Relaxed structures from a DFT study of interstitial H in amorphous In-Zn oxide (In:Zn = 2:1)

They can include metastable forms and reference structures, such as a clean host or a free molecule. Learned potentials proposed many of the starting structures, and made any amorphous part.

A periodic cell (HIn48O96Zn24, charge +1), relaxed in r2SCAN:
169
Lattice="12.9793 0 0 0 12.9793 0 0 0 12.9793" pbc="T T T"
O 10.588 5.177 0.051
In 7.441 1.614 0.287
Zn 10.381 3.282 0.413
O 0.437 1.75 0.519
In 4.33 7.641 0.48
In 12.558 10.996 0.459
O 4.802 5.641 0.637
O 2.239 7.011 0.576
In 10.332 8.641 0.553
O 10.933 12.503 0.574
Zn 7.65 6.75 0.813
O 12.097 7.234 0.841
Zn 7.166 9.919 0.817
O 9.002 10.457 0.77
O 5.346 1.389 0.934
In 2.74 4.931 0.978
O 6.333 8.19 1.049
O 8.588 3.105 1.069
O 3.985 9.647 1.106
Zn 1.957 0.523 1.281
In 5.635 12.32 1.733
O 7.705 0.128 1.766
Zn 0.774 7.337 1.88
O 9.277 7.351 1.905
O 11.489 9.811 1.859
O 0.763 11.996 1.901
In 0.402 3.22 1.978
In 2.298 10.475 2.032
O 3.48 12.341 2.103
O 11.328 3.734 2.173
In 10.854 5.886 2.164
In 9.647 12.056 2.25
O 2.213 2.023 2.546
O 1.044 5.237 2.501
O 7.207 5.754 2.551
Zn 8.175 4.042 2.676
O 3.85 4.122 2.663
O 6.469 10.579 2.669
In 4.338 2.114 2.776
In 5.214 5.611 2.862
O 3.948 7.295 2.924
In 5.105 9.054 2.911
O 1.151 8.903 3.032
O 9.695 1.065 3.449
Zn 12.849 12.716 3.492
O 5.464 0.473 3.625
O 12.766 1.783 3.576
O 11.959 7.029 3.627
In 11.965 9.239 3.749
O 9.517 5.197 3.849
O 11.284 11.665 3.835
In 7.564 0.925 3.867
In 8.341 7.091 3.888
In 10.921 2.617 3.99
O 7.252 3.001 4.022
O 3.547 10.201 3.959
O 8.503 11.814 4.056
Zn 3.516 12.367 4.06
Zn 2.598 8.174 4.245
O 6.483 8.182 4.313
In 0.402 5.738 4.456
In 7.496 10.106 4.53
In 1.551 1.986 4.715
O 9.23 8.896 4.69
O 1.387 12.827 4.755
O 3.682 2.21 4.861
O 5.379 5.057 4.928
O 11.847 4.247 5.118
O 1.547 4.165 5.322
In 10.041 12.547 5.3
Zn 7.212 4.273 5.452
O 1.41 7.202 5.624
In 3.611 4.199 5.68
O 7.697 6.202 5.837
O 3.939 8.198 5.799
O 12.005 9.402 5.792
O 10.755 1.493 5.936
In 10.152 5.182 5.911
O 8.016 0.641 6.021
In 5.597 6.915 5.959
O 3.642 12.352 6.004
In 4.05 10.266 6.087
O 6.228 10.66 6.114
Zn 4.292 1.25 6.402
In 10.113 9.204 6.642
Zn 0.098 3.893 6.732
In 1.534 12.146 6.732
O 10.222 7.014 6.824
Zn 0.473 8.632 6.751
O 0.824 2.067 6.919
O 8.706 3.928 6.859
Zn 6.711 12.48 6.881
Zn 2.804 7.145 7.046
O 1.905 10.072 6.991
O 9.815 11.321 6.997
O 4.027 5.66 7.156
Zn 12.095 1.237 7.32
In 9.142 1.952 7.263
O 3.555 2.918 7.379
Zn 8.108 7.066 7.569
O 12.649 12.417 7.657
O 5.408 0.681 7.805
O 11.744 4.662 7.864
O 6.055 7.56 7.884
O 8.422 9.012 7.919
In 6.432 9.663 8.158
O 4.39 10.383 8.222
O 0.089 7.666 8.429
O 6.337 3.733 8.61
In 11.197 6.618 8.63
O 2.372 12.893 8.602
O 10.867 1.898 8.698
In 2.166 1.998 8.662
O 6.918 11.621 8.683
Zn 8.076 4.493 8.822
In 8.982 11.753 8.837
O 8.212 1.062 8.94
In 4.241 4.332 8.856
O 2.983 7.819 8.908
In 2.499 9.85 9.079
In 4.375 12.312 9.134
O 2.042 4.93 9.162
O 8.808 6.307 9.282
O 10.607 8.61 9.279
In 6.23 1.845 9.435
Zn 1.428 6.707 9.501
H 1.492 4.28 9.64
In 11.599 3.565 9.748
In 12.564 12.186 9.667
In 4.941 7.543 9.847
O 0.632 10.373 9.812
O 3.866 2.393 9.97
O 0.669 2.722 10.034
O 10.524 12.459 10.149
O 9.306 3.708 10.17
In 8.616 8.554 10.176
O 6.493 8.864 10.207
O 4.803 5.587 10.414
In 12.284 8.918 10.38
In 9.547 1.547 10.502
O 11.513 5.556 10.482
O 5.529 0.206 10.659
O 8.489 10.68 10.654
O 3.383 11.079 10.665
O 0.609 7.453 11.17
Zn 6.936 11.897 11.162
In 9.317 5.565 11.367
O 3.87 8.424 11.548
O 6.358 2.661 11.607
O 0.079 12.491 11.638
Zn 1.959 11.873 11.71
O 8.385 0.339 11.834
O 11.044 2.34 11.773
In 1.578 2.613 11.927
O 9.358 7.679 11.915
In 4.448 1.606 11.969
In 5.672 4.61 12.013
O 11.348 9.947 12.003
In 9.779 11.54 12.034
Zn 4.48 10.255 12.111
Zn 1.925 8.45 12.206
O 2.617 0.66 12.316
O 7.456 5.594 12.282
In 12.533 5.896 12.301
Zn 11.994 0.88 12.604
O 3.446 3.444 12.567
O 6.016 11.231 12.789
O 0.854 4.391 12.899
O 1.497 10.216 12.909

A periodic cell (HIn48O96Zn24, charge +1), relaxed in HSE06:
169
Lattice="12.9793 0 0 0 12.9793 0 0 0 12.9793" pbc="T T T"
O 10.604 5.141 0.055
In 7.432 1.605 0.248
Zn 10.361 3.25 0.415
In 4.369 7.626 0.434
O 0.414 1.753 0.523
O 2.294 6.977 0.535
In 12.551 10.997 0.508
O 4.819 5.633 0.601
In 10.343 8.64 0.615
O 10.927 12.489 0.574
Zn 7.688 6.775 0.772
Zn 7.175 9.952 0.788
O 9.028 10.459 0.824
O 5.339 1.382 0.916
In 2.771 4.908 0.943
O 12.113 7.188 0.873
O 8.556 3.096 1.042
O 6.35 8.204 1.011
O 3.979 9.615 1.078
Zn 1.961 0.522 1.289
In 5.646 12.333 1.687
O 7.698 0.153 1.752
Zn 0.846 7.247 1.839
O 9.307 7.325 1.94
O 11.541 9.776 1.901
O 0.781 11.981 1.925
In 0.406 3.223 1.976
In 2.321 10.466 2.016
O 3.497 12.312 2.076
O 11.333 3.733 2.182
In 10.848 5.853 2.177
In 9.624 12.116 2.261
O 1.094 5.218 2.514
O 7.2 5.758 2.524
O 2.224 2.017 2.55
O 3.894 4.105 2.599
O 6.442 10.596 2.644
Zn 8.138 4.02 2.662
In 4.339 2.115 2.775
In 5.216 5.606 2.848
O 3.975 7.287 2.914
In 5.111 9.048 2.863
O 1.216 8.839 2.986
O 9.631 1.168 3.458
Zn 12.846 12.747 3.5
O 5.452 0.475 3.595
O 12.785 1.841 3.587
O 11.965 6.947 3.653
In 12.119 9.082 3.689
O 11.214 11.814 3.773
In 7.536 0.954 3.874
O 9.488 5.181 3.873
In 8.299 7.078 3.866
In 10.934 2.636 4.008
O 7.168 3.017 4.01
O 3.577 10.191 3.955
Zn 3.612 12.345 4.032
O 8.456 11.853 4.052
Zn 2.654 8.166 4.245
O 6.46 8.208 4.29
In 0.442 5.71 4.46
In 7.446 10.147 4.511
O 9.134 8.892 4.639
In 1.563 2.001 4.727
O 1.333 12.873 4.802
O 3.688 2.224 4.871
O 5.351 5.1 4.924
O 11.84 4.275 5.136
O 1.567 4.166 5.345
In 10.001 12.59 5.285
Zn 7.212 4.305 5.436
O 1.428 7.206 5.606
In 3.627 4.198 5.713
O 12.034 9.346 5.697
O 7.685 6.243 5.837
O 3.958 8.231 5.824
O 10.748 1.506 5.946
In 10.147 5.207 5.92
In 5.607 6.948 5.947
O 8.04 0.657 6.025
O 3.627 12.342 5.971
In 4.088 10.288 6.104
O 6.263 10.681 6.166
Zn 4.279 1.231 6.417
In 10.108 9.176 6.453
Zn 0.062 3.907 6.747
In 1.534 12.147 6.726
O 8.701 3.954 6.849
O 10.195 7.043 6.849
Zn 0.478 8.636 6.751
O 0.796 2.106 6.948
O 9.911 11.252 6.902
Zn 2.817 7.155 7.036
O 1.916 10.087 7.007
Zn 6.822 12.517 7.017
O 4.034 5.674 7.167
Zn 12.088 1.213 7.319
In 9.139 1.977 7.266
O 3.559 2.92 7.394
Zn 8.12 7.127 7.588
O 12.673 12.413 7.679
O 5.4 0.647 7.822
O 11.694 4.691 7.877
O 6.094 7.625 7.851
O 8.512 9.13 7.969
In 6.454 9.706 8.189
O 4.417 10.437 8.248
O 0.06 7.675 8.421
O 2.364 12.944 8.566
O 10.863 1.874 8.713
In 2.135 2.038 8.662
O 6.28 3.812 8.655
In 11.181 6.646 8.659
Zn 8.065 4.474 8.842
In 9.164 11.216 8.818
O 7.123 11.622 8.76
O 8.108 1.332 8.935
In 4.207 4.362 8.87
O 2.976 7.845 8.901
In 2.501 9.868 9.075
O 2.02 4.952 9.157
In 4.303 12.363 9.161
O 8.765 6.339 9.313
In 6.155 1.903 9.427
Zn 1.41 6.736 9.499
O 10.582 8.553 9.461
H 1.474 4.307 9.64
In 11.554 3.566 9.746
In 12.54 12.15 9.665
In 4.926 7.551 9.818
O 0.616 10.347 9.803
O 3.844 2.405 9.962
O 0.655 2.764 10.048
O 10.485 12.318 10.081
O 9.335 3.734 10.168
O 6.488 8.832 10.19
In 8.571 8.429 10.301
In 9.52 1.474 10.431
O 4.766 5.62 10.427
O 11.522 5.556 10.493
In 12.29 8.92 10.457
O 5.498 0.226 10.642
O 3.345 11.088 10.66
O 8.516 10.537 10.753
Zn 6.97 11.914 11.047
O 0.611 7.451 11.191
In 9.336 5.52 11.39
O 3.884 8.438 11.53
O 6.319 2.671 11.617
O 0.053 12.486 11.616
Zn 1.929 11.874 11.726
O 8.386 0.307 11.806
O 10.971 2.277 11.755
In 1.543 2.609 11.935
In 4.423 1.614 11.969
In 5.696 4.628 11.977
O 9.3 7.62 12.057
O 11.358 9.928 12.074
Zn 4.491 10.267 12.093
In 9.774 11.514 12.058
Zn 1.949 8.452 12.213
O 2.596 0.665 12.314
O 7.466 5.585 12.254
In 12.527 5.879 12.309
O 3.401 3.425 12.543
Zn 11.98 0.871 12.594
O 6.035 11.246 12.738
O 0.846 4.39 12.921
O 1.48 10.217 12.922

A periodic cell (HIn48O96Zn24, charge -1), relaxed in r2SCAN:
169
Lattice="12.9793 0 0 0 12.9793 0 0 0 12.9793" pbc="T T T"
O 0.849 4.371 0.016
In 7.413 1.597 0.266
Zn 10.339 3.249 0.368
O 0.386 1.726 0.521
In 4.312 7.641 0.473
In 12.541 10.942 0.456
O 4.772 5.63 0.616
O 2.249 6.997 0.581
In 10.31 8.618 0.594
O 10.916 12.463 0.601
Zn 7.636 6.808 0.699
O 12.103 7.159 0.815
Zn 7.151 9.938 0.8
O 5.317 1.369 0.946
O 8.994 10.454 0.873
O 8.55 3.099 1.043
In 2.727 4.909 0.99
O 6.301 8.207 1.058
O 3.978 9.652 1.115
Zn 1.909 0.519 1.302
O 7.688 0.141 1.775
In 5.621 12.315 1.751
Zn 0.772 7.247 1.875
O 9.308 7.293 1.92
O 11.518 9.758 1.874
O 0.745 11.964 1.917
In 0.38 3.222 1.969
In 2.283 10.451 2.037
O 11.295 3.714 2.138
In 10.867 5.841 2.133
O 3.453 12.349 2.134
In 9.624 12.067 2.284
O 7.204 5.766 2.472
O 2.17 2.029 2.551
Zn 8.149 4.04 2.646
O 1.052 5.227 2.572
O 3.859 4.098 2.664
O 6.449 10.584 2.691
In 4.283 2.073 2.781
In 5.22 5.598 2.818
O 3.953 7.28 2.942
In 5.086 9.058 2.915
O 1.162 8.839 3.018
O 9.67 1.103 3.463
Zn 12.831 12.74 3.49
O 5.456 0.481 3.638
O 12.75 1.809 3.587
O 11.938 6.972 3.635
In 12.02 9.145 3.723
O 9.476 5.165 3.837
In 8.313 7.081 3.837
O 11.254 11.713 3.807
In 7.545 0.935 3.886
In 10.906 2.648 4.011
O 7.252 3.013 4.026
O 3.512 10.198 3.97
O 8.47 11.839 4.088
Zn 3.419 12.369 4.079
Zn 2.58 8.143 4.255
O 6.464 8.2 4.316
In 0.36 5.677 4.524
O 9.207 8.886 4.596
In 7.472 10.125 4.57
In 1.464 2.055 4.816
O 1.328 12.874 4.798
O 3.626 2.151 4.865
O 5.413 5.058 4.881
O 11.832 4.244 5.12
In 10.043 12.579 5.307
O 1.597 4.209 5.423
Zn 7.246 4.304 5.436
In 3.682 4.148 5.641
O 1.363 7.193 5.651
O 12.03 9.37 5.742
O 7.683 6.236 5.813
O 3.901 8.209 5.799
In 10.164 5.177 5.874
In 5.573 6.928 5.931
O 8.041 0.676 6.039
O 10.765 1.512 5.951
O 3.579 12.328 6.011
In 4.035 10.269 6.112
O 6.205 10.707 6.154
Zn 4.289 1.184 6.409
In 10.108 9.153 6.51
O 10.228 6.997 6.825
Zn 0.437 8.611 6.798
In 1.485 12.142 6.76
O 8.707 3.979 6.878
O 9.864 11.247 6.887
O 0.84 2.163 6.987
Zn 2.776 7.104 7.032
O 1.866 10.067 7.027
Zn 6.882 12.505 7.047
O 4.063 5.673 7.064
Zn 12.125 1.328 7.327
In 9.149 1.986 7.274
Zn 0.631 4.197 7.26
O 3.638 2.874 7.37
Zn 8.023 7.09 7.553
O 8.349 9.025 7.717
O 12.626 12.473 7.694
O 5.412 0.606 7.827
O 5.983 7.598 7.867
O 11.82 4.646 8.004
In 6.42 9.713 8.159
O 4.37 10.386 8.266
O 12.911 7.646 8.442
In 11.09 6.522 8.636
O 2.345 12.908 8.597
O 10.83 1.849 8.715
In 2.164 2.038 8.707
O 6.254 3.921 8.738
O 1.864 4.789 8.726
O 7.24 11.593 8.734
In 4.101 4.417 8.809
Zn 8.084 4.463 8.882
O 2.9 7.778 8.888
In 9.307 11.078 8.876
O 8.059 1.497 8.972
In 2.424 9.808 9.117
O 10.403 9.192 9.24
In 4.281 12.32 9.161
O 8.715 6.439 9.28
In 6.07 1.954 9.418
Zn 1.354 6.521 9.406
In 12.573 12.168 9.702
In 11.678 3.423 9.821
In 4.874 7.554 9.809
O 0.531 10.281 9.824
O 3.878 2.416 9.976
O 0.592 2.199 10.107
O 9.508 3.915 10.141
O 6.437 8.864 10.173
O 10.492 12.356 10.151
In 8.528 8.482 10.289
In 9.504 1.416 10.43
O 4.549 5.629 10.448
In 12.148 8.762 10.358
O 5.485 0.192 10.638
H 12.658 4.626 10.734
O 11.121 6.757 10.688
O 3.318 11.06 10.68
O 8.42 10.565 10.838
Zn 6.95 11.909 11.047
O 0.728 7.384 11.086
In 9.277 5.664 11.395
O 3.875 8.45 11.544
O 6.297 2.646 11.627
O 0.039 12.386 11.705
O 8.352 0.298 11.829
O 10.923 2.209 11.77
Zn 1.935 11.848 11.769
In 1.519 2.612 11.926
In 5.569 4.596 11.94
In 4.413 1.568 11.991
O 11.302 9.846 12.047
Zn 4.487 10.267 12.107
In 9.749 11.499 12.091
O 7.365 5.552 12.205
In 12.513 5.891 12.175
O 8.947 7.74 12.187
Zn 1.913 8.419 12.17
O 2.592 0.63 12.353
O 3.412 3.422 12.546
Zn 11.968 0.828 12.601
O 6.006 11.255 12.778
O 10.599 5.125 12.945
O 1.491 10.168 12.937

A periodic cell (HIn48O96Zn24, charge -1), relaxed in HSE06:
169
Lattice="12.9793 0 0 0 12.9793 0 0 0 12.9793" pbc="T T T"
O 0.848 4.367 0.056
In 7.397 1.599 0.265
Zn 10.323 3.252 0.374
In 4.339 7.618 0.446
O 0.372 1.723 0.536
In 12.537 10.941 0.477
O 4.799 5.615 0.573
O 2.291 6.955 0.55
In 10.313 8.633 0.627
O 10.907 12.447 0.593
Zn 7.646 6.822 0.686
O 12.118 7.13 0.843
Zn 7.145 9.963 0.813
O 5.306 1.359 0.929
In 2.762 4.88 0.942
O 8.998 10.463 0.894
O 8.525 3.102 1.026
O 6.302 8.218 1.042
O 3.956 9.611 1.106
Zn 1.917 0.511 1.302
O 7.684 0.155 1.776
In 5.615 12.337 1.767
Zn 0.828 7.156 1.852
O 9.316 7.292 1.917
O 11.541 9.746 1.903
O 0.754 11.946 1.932
In 0.391 3.225 1.981
In 2.279 10.426 2.022
In 10.858 5.828 2.128
O 3.455 12.316 2.141
O 11.305 3.714 2.152
In 9.608 12.117 2.288
O 7.177 5.778 2.456
O 2.179 2.011 2.557
Zn 8.123 4.041 2.634
O 3.888 4.079 2.59
O 1.073 5.209 2.612
O 6.411 10.591 2.689
In 4.277 2.072 2.788
In 5.206 5.589 2.808
O 3.963 7.267 2.929
In 5.067 9.051 2.894
O 1.186 8.777 2.983
O 9.63 1.179 3.472
Zn 12.835 12.759 3.494
O 5.468 0.522 3.624
O 12.775 1.847 3.616
O 11.909 6.907 3.668
In 12.1 9.02 3.682
O 9.44 5.189 3.802
In 8.271 7.093 3.801
O 11.205 11.834 3.775
In 7.538 0.97 3.892
In 10.926 2.649 4.034
O 7.209 3.036 4.019
O 3.486 10.167 3.966
O 8.444 11.864 4.09
Zn 3.334 12.341 4.074
Zn 2.594 8.121 4.258
O 6.437 8.207 4.299
In 0.349 5.644 4.547
In 7.44 10.145 4.542
O 9.139 8.889 4.566
In 1.472 2.062 4.847
O 1.323 12.883 4.823
O 3.617 2.177 4.876
O 5.373 5.078 4.874
O 11.773 4.265 5.144
In 10.013 12.594 5.313
Zn 7.221 4.315 5.43
O 1.593 4.206 5.453
In 3.675 4.152 5.682
O 1.356 7.181 5.652
O 12.023 9.34 5.678
In 10.095 5.231 5.812
O 7.683 6.244 5.796
O 3.899 8.211 5.808
In 5.571 6.939 5.916
O 8.055 0.698 6.046
O 10.771 1.495 5.97
O 3.577 12.313 5.992
In 4.039 10.266 6.108
O 6.195 10.704 6.136
Zn 4.273 1.175 6.415
In 10.093 9.162 6.418
O 10.24 7.008 6.815
Zn 0.416 8.612 6.791
In 1.501 12.148 6.779
O 8.713 3.985 6.859
O 9.925 11.239 6.883
O 0.855 2.156 7.011
Zn 2.784 7.094 7.037
O 1.858 10.077 7.035
Zn 6.887 12.514 7.035
O 4.085 5.674 7.08
In 9.166 2.006 7.279
Zn 0.661 4.19 7.319
Zn 12.132 1.321 7.354
O 3.638 2.877 7.386
Zn 8.031 7.125 7.547
O 8.376 9.059 7.667
O 12.671 12.481 7.742
O 5.421 0.607 7.825
O 5.991 7.622 7.833
O 11.874 4.649 8.08
In 6.439 9.717 8.134
O 4.382 10.388 8.258
O 12.888 7.658 8.446
In 11.088 6.51 8.623
O 2.407 12.919 8.571
O 10.829 1.854 8.734
In 2.183 2.022 8.729
O 1.907 4.834 8.737
O 7.266 11.581 8.697
O 6.26 3.916 8.762
In 4.111 4.416 8.824
Zn 8.095 4.47 8.886
O 2.902 7.802 8.889
In 9.3 11.031 8.855
O 8.073 1.54 8.98
In 2.423 9.823 9.106
In 4.311 12.308 9.158
O 8.721 6.46 9.269
O 10.369 9.191 9.322
In 6.075 1.952 9.415
Zn 1.345 6.549 9.421
In 12.526 12.093 9.715
In 11.666 3.427 9.848
In 4.876 7.568 9.783
O 0.522 10.245 9.828
O 3.902 2.414 9.966
O 0.621 2.242 10.113
O 9.531 3.952 10.14
O 6.455 8.847 10.132
O 10.468 12.32 10.141
In 8.524 8.487 10.325
In 9.514 1.375 10.423
O 4.602 5.647 10.429
In 12.131 8.738 10.38
O 5.488 0.197 10.632
O 11.138 6.735 10.675
O 3.309 11.057 10.665
H 12.674 4.587 10.799
O 8.394 10.575 10.854
O 0.713 7.385 11.11
Zn 6.949 11.928 11.099
In 9.312 5.68 11.386
O 3.894 8.443 11.538
O 6.282 2.656 11.636
O 0.026 12.376 11.692
O 8.355 0.306 11.841
O 10.901 2.191 11.77
Zn 1.924 11.852 11.759
In 1.49 2.608 11.946
In 5.635 4.62 11.903
In 4.4 1.584 11.982
O 11.309 9.841 12.078
Zn 4.466 10.268 12.12
In 9.744 11.473 12.096
O 7.406 5.578 12.178
In 12.51 5.88 12.19
O 8.985 7.751 12.197
Zn 1.929 8.412 12.176
O 2.59 0.627 12.354
O 3.37 3.402 12.513
Zn 11.962 0.818 12.604
O 5.98 11.263 12.8
O 10.601 5.124 12.95
O 1.481 10.168 12.941

A periodic cell (In48O96Zn24), relaxed in r2SCAN:
168
Lattice="12.9793 0 0 0 12.9793 0 0 0 12.9793" pbc="T T T"
O 10.576 5.16 0.067
In 7.425 1.607 0.26
Zn 10.355 3.257 0.412
O 0.399 1.76 0.502
In 4.308 7.658 0.49
In 12.55 11.006 0.458
O 4.758 5.653 0.636
O 2.214 7.026 0.614
In 10.33 8.644 0.589
O 10.923 12.505 0.575
Zn 7.676 6.797 0.749
O 12.085 7.24 0.819
Zn 7.153 9.951 0.79
O 9.002 10.457 0.803
O 5.33 1.383 0.933
In 2.714 4.93 1.016
O 6.324 8.21 1.032
O 8.55 3.113 1.053
O 3.992 9.678 1.105
Zn 1.926 0.552 1.28
In 5.637 12.341 1.747
O 7.713 0.141 1.757
Zn 0.733 7.329 1.918
O 9.295 7.352 1.945
O 11.498 9.83 1.868
O 0.762 12.007 1.906
In 0.368 3.211 1.976
In 2.306 10.497 2.019
O 3.472 12.384 2.139
O 11.291 3.726 2.164
In 10.85 5.883 2.193
In 9.656 12.056 2.259
O 2.176 2.054 2.538
O 1.052 5.198 2.515
O 7.232 5.764 2.508
O 3.876 4.12 2.69
Zn 8.193 4.057 2.674
O 6.463 10.604 2.669
In 4.287 2.089 2.77
In 5.237 5.624 2.832
O 3.959 7.306 2.933
In 5.101 9.076 2.908
O 1.18 8.935 3.027
O 9.728 1.047 3.439
Zn 12.863 12.758 3.502
O 5.501 0.524 3.623
O 12.758 1.804 3.593
O 12.065 7.05 3.556
In 12.05 9.277 3.731
In 7.591 0.935 3.871
O 9.531 5.239 3.922
In 8.332 7.085 3.898
O 11.324 11.669 3.853
In 10.905 2.643 4.006
O 3.548 10.221 3.974
O 7.428 3.017 4.101
O 8.523 11.815 4.061
Zn 3.4 12.396 4.089
Zn 2.607 8.199 4.261
O 6.473 8.216 4.307
In 0.413 5.702 4.482
In 7.469 10.142 4.546
O 9.191 8.906 4.65
In 1.479 2.098 4.807
O 1.378 12.904 4.792
O 3.638 2.17 4.855
O 5.458 5.069 4.886
O 11.901 4.251 5.046
In 10.07 12.567 5.306
O 1.641 4.251 5.398
Zn 7.308 4.355 5.458
In 3.721 4.173 5.63
O 1.405 7.218 5.63
O 3.935 8.23 5.823
O 12.033 9.359 5.765
O 10.731 1.535 5.933
O 7.667 6.286 5.872
O 8.052 0.615 6.029
In 10.311 5.134 6.003
In 5.601 6.947 5.961
O 3.61 12.349 6.024
In 4.07 10.293 6.11
O 6.257 10.69 6.186
Zn 4.272 1.229 6.415
In 10.111 9.152 6.519
Zn 0.489 8.637 6.773
In 1.51 12.181 6.763
O 8.737 3.993 6.906
O 10.187 7.021 6.864
O 9.902 11.241 6.926
O 0.825 2.225 6.965
Zn 2.796 7.11 7.036
O 1.897 10.103 7.011
Zn 6.809 12.522 7.031
O 4.098 5.694 7.078
Zn 0.631 4.259 7.21
Zn 12.11 1.403 7.29
In 9.106 1.978 7.259
O 3.607 2.908 7.36
Zn 8.109 7.107 7.605
O 12.621 12.539 7.631
O 5.387 0.65 7.829
O 11.767 4.727 7.839
O 6.07 7.62 7.899
O 8.48 9.115 7.992
In 6.427 9.706 8.216
O 4.389 10.425 8.262
O 0.045 7.699 8.448
O 2.308 0.009 8.619
O 10.822 1.904 8.692
In 2.114 2.129 8.703
O 6.236 3.881 8.681
O 1.847 4.83 8.703
In 11.155 6.649 8.691
In 4.111 4.419 8.809
Zn 8.036 4.489 8.848
In 9.156 11.247 8.837
O 7.096 11.631 8.784
O 8.056 1.336 8.93
O 2.938 7.788 8.906
In 2.478 9.823 9.089
In 4.26 12.37 9.161
O 8.752 6.349 9.337
In 6.103 1.949 9.427
Zn 1.37 6.549 9.415
O 10.56 8.573 9.466
In 12.571 12.292 9.641
In 11.588 3.556 9.74
In 4.893 7.548 9.848
O 0.602 10.427 9.764
O 3.815 2.46 9.995
O 0.515 2.479 10.091
O 10.486 12.37 10.09
O 9.301 3.736 10.167
O 6.443 8.859 10.246
In 8.541 8.436 10.31
In 9.481 1.503 10.427
In 12.327 8.938 10.397
O 11.488 5.537 10.498
O 4.577 5.619 10.452
O 5.468 0.233 10.644
O 3.335 11.078 10.668
O 8.498 10.548 10.758
Zn 6.94 11.922 11.044
O 0.639 7.403 11.12
In 9.272 5.495 11.413
O 6.303 2.672 11.62
O 3.846 8.449 11.557
O 0.035 12.47 11.643
Zn 1.92 11.872 11.714
O 8.357 0.307 11.802
O 10.936 2.29 11.766
In 1.542 2.635 11.904
In 4.412 1.597 11.989
In 5.572 4.613 11.979
O 11.345 9.916 12.034
In 9.77 11.536 12.048
O 9.209 7.605 12.089
Zn 4.493 10.274 12.092
O 7.364 5.589 12.238
Zn 1.904 8.42 12.203
O 2.582 0.655 12.323
In 12.52 5.897 12.294
Zn 11.965 0.89 12.573
O 3.412 3.44 12.595
O 6.023 11.263 12.749
O 0.837 4.4 12.897
O 1.48 10.203 12.906
